Relaxed structures from a DFT study of SiH3(NEt2) adsorbed on bare NiAl(110)

They can include metastable forms and reference structures, such as a clean host or a free molecule. Learned potentials proposed many of the starting structures, and made any amorphous part.

A slab (Al32C4H13NNi32Si), relaxed in r2SCAN+rVV10 with the first 32 atoms held:
83
Lattice="11.4299 0 0 -5.7149 8.0822 0 0 0 27" pbc="T T F"
Al 1.429 0 5
Al 4.286 0 5
Al 7.144 0 5
Al 10.001 0 5
Ni 0 2.021 5
Ni 2.857 2.021 5
Ni 5.715 2.021 5
Ni 8.572 2.021 5
Al -1.429 4.041 5
Al 1.429 4.041 5
Al 4.286 4.041 5
Al 7.144 4.041 5
Ni -2.857 6.062 5
Ni 0 6.062 5
Ni 2.857 6.062 5
Ni 5.715 6.062 5
Ni 0 0 7.021
Ni 2.857 0 7.021
Ni 5.715 0 7.021
Ni 8.572 0 7.021
Al -1.429 2.021 7.021
Al 1.429 2.021 7.021
Al 4.286 2.021 7.021
Al 7.144 2.021 7.021
Ni -2.857 4.041 7.021
Ni 0 4.041 7.021
Ni 2.857 4.041 7.021
Ni 5.715 4.041 7.021
Al -4.286 6.062 7.021
Al -1.429 6.062 7.021
Al 1.429 6.062 7.021
Al 4.286 6.062 7.021
Al 1.429 0.008 9.02
Ni 0.006 2.028 9.004
Ni 2.851 2.029 9.005
Al -1.424 4.046 9.003
Al 4.284 4.048 9.005
Al 1.429 4.053 9.026
Al 7.144 4.056 9.033
Ni -2.86 6.076 9
Ni -0.004 6.095 9.041
Ni 5.716 6.075 9.002
Al 4.302 0.017 9.063
Al 7.143 0.003 9.07
Al 9.986 0.014 9.063
Ni 5.754 2.012 9.101
Ni 8.535 2.01 9.091
Ni 2.864 6.094 9.051
Ni 0.041 0.015 10.931
Ni 2.818 0.012 10.932
Ni -0.025 4.046 10.936
Ni 2.876 4.047 10.932
Ni -2.823 4.083 10.916
Ni 5.691 4.075 10.914
Ni 5.72 0.01 11.148
Al -1.394 2.049 11.064
Al 1.432 2.048 11.149
Al 4.249 2.057 11.067
Al 1.427 5.968 11.057
Al 4.318 6.049 11.11
Al -1.454 6.061 11.098
Al 7.137 6.066 11.137
Ni 2.847 8.072 11.146
Al 7.157 2.207 11.338
H 3.155 8.047 12.649
H 5.414 0.021 12.657
Si 7.139 0.05 12.903
N 7.167 1.789 13.459
H 9.257 1.868 13.606
H 5.082 1.968 13.571
H 8.387 4.24 13.666
H 5.954 3.372 14.122
H 1.434 7.238 14.094
C 8.398 2.155 14.218
C 5.948 2.279 14.158
C 8.508 3.627 14.563
H -1.927 3.822 14.966
H 8.452 1.54 15.125
H 7.774 3.944 15.305
H 5.778 0.68 15.615
C 5.783 1.771 15.581
H 4.828 2.123 15.973
H 6.568 2.13 16.247

A slab (Al32C4H13NNi32Si), relaxed in r2SCAN+rVV10 with the first 32 atoms held:
83
Lattice="11.4299 0 0 -5.7149 8.0822 0 0 0 27" pbc="T T F"
Al 1.429 0 5
Al 4.286 0 5
Al 7.144 0 5
Al 10.001 0 5
Ni 0 2.021 5
Ni 2.857 2.021 5
Ni 5.715 2.021 5
Ni 8.572 2.021 5
Al -1.429 4.041 5
Al 1.429 4.041 5
Al 4.286 4.041 5
Al 7.144 4.041 5
Ni -2.857 6.062 5
Ni 0 6.062 5
Ni 2.857 6.062 5
Ni 5.715 6.062 5
Ni 0 0 7.021
Ni 2.857 0 7.021
Ni 5.715 0 7.021
Ni 8.572 0 7.021
Al -1.429 2.021 7.021
Al 1.429 2.021 7.021
Al 4.286 2.021 7.021
Al 7.144 2.021 7.021
Ni -2.857 4.041 7.021
Ni 0 4.041 7.021
Ni 2.857 4.041 7.021
Ni 5.715 4.041 7.021
Al -4.286 6.062 7.021
Al -1.429 6.062 7.021
Al 1.429 6.062 7.021
Al 4.286 6.062 7.021
Al 1.43 0.003 9.004
Al 4.287 0.009 9.026
Al 7.143 0.004 9.005
Al 10 0.014 9.035
Ni -0.004 2.035 8.998
Ni 8.574 2.034 9.001
Ni 2.852 2.052 9.04
Ni 5.723 2.051 9.046
Al -1.429 4.051 9.02
Ni -2.853 6.07 9.006
Ni -0.003 6.07 9.007
Al 4.286 4.042 9.066
Al 1.445 4.058 9.062
Al 7.128 4.057 9.063
Ni 2.899 6.052 9.104
Ni 5.674 6.051 9.095
Ni 0.028 0.039 10.921
Ni 2.83 0.003 10.934
Ni 5.739 0.005 10.932
Ni 8.548 0.036 10.921
Ni -2.819 4.059 10.932
Ni -0.038 4.055 10.931
Al 4.286 1.921 11.049
Al -1.432 2.03 11.13
Al 1.402 2.019 11.093
Al 7.174 2.013 11.099
Ni 2.869 4.046 11.139
Ni 5.701 4.033 11.145
Al -4.256 6.089 11.071
Al -1.425 6.09 11.148
Al 1.394 6.096 11.076
Al 4.288 6.254 11.375
H 6.011 3.949 12.642
H 2.558 3.991 12.639
Si 4.282 4.079 12.898
N 4.293 5.815 13.493
H -0.054 0.091 13.618
H 8.655 0.103 13.634
H 2.221 5.686 13.721
H 6.365 5.672 13.716
H 4.27 3.213 14.11
C 3.057 6.12 14.275
C 5.533 6.113 14.27
C 2.745 7.587 14.527
C 5.854 7.58 14.515
H -4.511 7.671 14.739
H 1.68 7.682 14.751
H 3.115 5.569 15.223
H 5.474 5.566 15.221
H 5.297 8.006 15.346
H 3.302 8.005 15.361

A slab (Al32C4H13NNi32Si), relaxed in r2SCAN+rVV10 with the first 32 atoms held:
83
Lattice="11.4299 0 0 -5.7149 8.0822 0 0 0 27" pbc="T T F"
Al 1.429 0 5
Al 4.286 0 5
Al 7.144 0 5
Al 10.001 0 5
Ni 0 2.021 5
Ni 2.857 2.021 5
Ni 5.715 2.021 5
Ni 8.572 2.021 5
Al -1.429 4.041 5
Al 1.429 4.041 5
Al 4.286 4.041 5
Al 7.144 4.041 5
Ni -2.857 6.062 5
Ni 0 6.062 5
Ni 2.857 6.062 5
Ni 5.715 6.062 5
Ni 0 0 7.021
Ni 2.857 0 7.021
Ni 5.715 0 7.021
Ni 8.572 0 7.021
Al -1.429 2.021 7.021
Al 1.429 2.021 7.021
Al 4.286 2.021 7.021
Al 7.144 2.021 7.021
Ni -2.857 4.041 7.021
Ni 0 4.041 7.021
Ni 2.857 4.041 7.021
Ni 5.715 4.041 7.021
Al -4.286 6.062 7.021
Al -1.429 6.062 7.021
Al 1.429 6.062 7.021
Al 4.286 6.062 7.021
Al 1.435 0.005 9.038
Al 4.288 0.006 9.043
Al 7.156 0.003 9.02
Al 9.989 0.015 9.046
Ni 0.001 2.022 9.017
Ni 2.867 2.031 9.018
Al -1.431 4.047 9.018
Al 1.438 4.04 9.03
Al 4.288 4.045 9.023
Al 7.133 4.054 9.037
Ni -2.86 6.067 9.007
Ni 0.007 6.069 9.01
Ni 5.706 6.076 9.013
Ni 5.743 2.013 9.067
Ni 8.526 2.018 9.074
Ni 2.859 6.095 9.057
Ni 0.019 0.001 10.937
Ni 5.759 0.001 10.944
Ni -0.01 4.035 10.933
Ni 2.876 4.039 10.944
Ni -2.855 4.066 10.918
Ni 5.702 4.058 10.94
Ni 2.86 0.004 10.955
Ni 8.568 0.046 11.108
Al 1.438 2.026 11.14
Al 4.282 2.022 11.12
Al -1.414 2.056 11.059
Al 1.417 5.979 11.079
Al -4.284 6.07 11.125
Al -1.431 6.068 11.118
Al 4.296 6.052 11.118
Al 7.112 2.13 11.45
H 1.409 7.733 11.845
Si 8.865 0.73 13.229
N 7.411 1.849 13.516
H 8.53 3.614 13.57
H 6.056 4.228 13.585
H 6.087 0.23 13.671
H 9.99 1.542 13.79
H 5.379 1.775 14.062
C 6.277 1.166 14.205
C 7.801 3.114 14.217
H 3.012 7.676 14.184
C 6.641 4.051 14.492
H 7.033 5.014 14.825
H 8.322 2.862 15.147
H 5.968 3.677 15.264
C 6.494 0.886 15.684
H 7.392 0.292 15.854
H 5.642 0.319 16.062
H 6.571 1.8 16.272

A slab (Al32C4H13NNi32Si), relaxed in rev-vdW-DF2 with the first 32 atoms held:
83
Lattice="11.5225 0 0 -5.7612 8.1476 0 0 0 27.2187" pbc="T T F"
Al 1.441 0 5.04
Al 4.321 0 5.04
Al 7.202 0 5.04
Al 10.082 0 5.04
Ni 0 2.037 5.04
Ni 2.88 2.037 5.04
Ni 5.761 2.037 5.04
Ni 8.641 2.037 5.04
Al -1.441 4.074 5.04
Al 1.441 4.074 5.04
Al 4.321 4.074 5.04
Al 7.202 4.074 5.04
Ni -2.88 6.111 5.04
Ni 0 6.111 5.04
Ni 2.88 6.111 5.04
Ni 5.761 6.111 5.04
Ni 0 0 7.078
Ni 2.88 0 7.078
Ni 5.761 0 7.078
Ni 8.641 0 7.078
Al -1.441 2.037 7.078
Al 1.441 2.037 7.078
Al 4.321 2.037 7.078
Al 7.202 2.037 7.078
Ni -2.88 4.074 7.078
Ni 0 4.074 7.078
Ni 2.88 4.074 7.078
Ni 5.761 4.074 7.078
Al -4.321 6.111 7.078
Al -1.441 6.111 7.078
Al 1.441 6.111 7.078
Al 4.321 6.111 7.078
Al 1.44 0.009 9.095
Al 4.337 0.019 9.137
Al 7.201 0.006 9.148
Al 10.066 0.015 9.139
Ni 0.005 2.045 9.074
Ni 2.875 2.046 9.074
Al -1.434 4.08 9.076
Al 1.44 4.084 9.101
Al 4.316 4.082 9.078
Al 7.202 4.091 9.104
Ni -2.881 6.126 9.069
Ni -0.002 6.149 9.114
Ni 2.885 6.147 9.123
Ni 5.759 6.125 9.071
Ni 5.802 2.028 9.176
Ni 8.604 2.026 9.165
Ni 0.039 0.018 11.025
Ni 2.842 0.015 11.024
Ni -2.846 4.123 11.004
Ni -0.025 4.078 11.028
Ni 2.899 4.08 11.024
Ni 5.737 4.116 11.001
Ni 5.765 0.012 11.236
Al -1.409 2.068 11.163
Al 4.285 2.076 11.163
Al 1.438 6.013 11.152
Al -4.327 6.12 11.238
Al -1.466 6.114 11.199
Al 4.352 6.101 11.211
Ni 2.869 8.142 11.237
Al 1.444 2.065 11.252
Al 7.214 2.241 11.436
H 5.463 0.029 12.768
H 3.164 8.123 12.766
Si 7.193 0.049 13.011
N 7.215 1.805 13.565
H 5.121 1.992 13.648
H 9.314 1.89 13.705
H 8.449 4.274 13.759
H 5.995 3.397 14.23
H 1.439 7.3 14.211
C 8.449 2.18 14.324
C 5.987 2.296 14.256
C 8.56 3.658 14.665
H -1.963 3.854 15.08
H 8.509 1.564 15.24
H 7.816 3.983 15.406
H 5.771 0.675 15.702
C 5.796 1.775 15.676
H 4.835 2.142 16.064
H 6.585 2.117 16.361

A slab (Al32C4H13NNi32Si), relaxed in vdW-DF2 with the first 32 atoms held:
83
Lattice="11.7522 0 0 -5.8761 8.3101 0 0 0 27.7614" pbc="T T F"
Al 1.469 0 5.141
Al 4.407 0 5.141
Al 7.346 0 5.141
Al 10.283 0 5.141
Ni 0 2.078 5.141
Ni 2.938 2.078 5.141
Ni 5.876 2.078 5.141
Ni 8.814 2.078 5.141
Al -1.469 4.155 5.141
Al 1.469 4.155 5.141
Al 4.407 4.155 5.141
Al 7.346 4.155 5.141
Ni -2.938 6.233 5.141
Ni 0 6.233 5.141
Ni 2.938 6.233 5.141
Ni 5.876 6.233 5.141
Ni 0 0 7.219
Ni 2.938 0 7.219
Ni 5.876 0 7.219
Ni 8.814 0 7.219
Al -1.469 2.078 7.219
Al 1.469 2.078 7.219
Al 4.407 2.078 7.219
Al 7.346 2.078 7.219
Ni -2.938 4.155 7.219
Ni 0 4.155 7.219
Ni 2.938 4.155 7.219
Ni 5.876 4.155 7.219
Al -4.407 6.233 7.219
Al -1.469 6.233 7.219
Al 1.469 6.233 7.219
Al 4.407 6.233 7.219
Ni -0.002 2.084 9.24
Ni 2.939 2.085 9.239
Ni -2.934 6.253 9.237
Ni 5.869 6.25 9.239
Al 1.467 0.011 9.287
Al 4.435 0.021 9.343
Al 10.255 0.016 9.346
Ni 5.921 2.066 9.345
Ni 8.775 2.065 9.33
Al -1.463 4.165 9.265
Al 1.469 4.16 9.288
Al 4.404 4.165 9.268
Al 7.346 4.178 9.289
Ni 0.003 6.274 9.278
Ni 2.938 6.27 9.288
Al 7.346 0.009 9.362
Ni -2.913 4.216 11.237
Ni 5.864 4.207 11.236
Ni 0.034 0.026 11.261
Ni 2.903 0.021 11.259
Ni -0.022 4.163 11.262
Ni 2.954 4.165 11.258
Al -1.436 2.12 11.379
Al 4.368 2.129 11.376
Al 1.468 6.133 11.364
Al -1.496 6.239 11.421
Al 4.441 6.227 11.432
Ni 5.898 0.024 11.518
Ni 8.786 0.008 11.524
Al 1.473 2.11 11.486
Al -4.414 6.255 11.469
Al 7.359 2.319 11.717
H 5.665 0.034 13.102
H 3.129 8.299 13.108
Si 7.335 0.072 13.367
N 7.353 1.836 13.932
H 5.249 2.035 14.021
H 9.46 1.934 14.101
H 8.613 4.334 14.172
H 1.459 7.461 14.534
C 6.102 2.327 14.632
H 6.12 3.419 14.631
C 8.602 2.22 14.71
C 8.716 3.711 15.062
H -2.045 3.893 15.485
H 8.651 1.614 15.622
H 7.975 4.027 15.798
H 5.855 0.696 16.072
C 5.892 1.787 16.059
H 4.938 2.16 16.438
H 6.674 2.112 16.747
